Relaxed structures: Pm-3m TiTc(100) on Im-3m W(100)

1 cell of TiTc(100) on 1 of W(100), with [001] along [001]; the film is strained by +2.3% and +2.3% in the plane and −1.4% along its normal. The learned potential PET-MAD placed the film on the substrate, for up to three pairs of terminations. DFT then relaxed up to 6 Å on each side of the interface, with the rest of the substrate held and the rest of the film rigid, and the same atoms of each slab alone.

The interface (4 Tc, 4 Ti and 8 W atoms), relaxed in r2SCAN+rVV10:
16
Lattice="3.1589 0 0 0 3.1589 0 0 0 36" pbc="T T F"
W 1.586 1.579 6.551
W 0.002 0.001 7.946
W 1.58 1.579 9.596
W 0 0 11.14
W 1.58 1.58 12.717
W 0.001 0.001 14.31
W 1.581 1.581 15.867
W 0.001 0.001 17.495
Tc 1.581 1.581 18.951
Ti 0.002 0.002 20.59
Tc 1.581 1.58 22.029
Ti 0.002 3.158 23.582
Tc 1.583 1.579 25.112
Ti 0.006 0.001 26.575
Tc 1.587 1.578 28.22
Ti 0.009 3.156 29.469

The strained slab of Pm-3m TiTc(100) alone (4 Tc and 4 Ti atoms), relaxed in r2SCAN+rVV10:
8
Lattice="3.1589 0 0 0 3.1589 0 0 0 24" pbc="T T F"
Tc 1.575 1.578 6.89
Ti 0 3.155 8.196
Tc 1.579 1.573 9.713
Ti 0.001 3.151 11.233
Tc 1.582 1.572 12.759
Ti 0.005 3.153 14.222
Tc 1.586 1.571 15.868
Ti 0.008 3.148 17.116
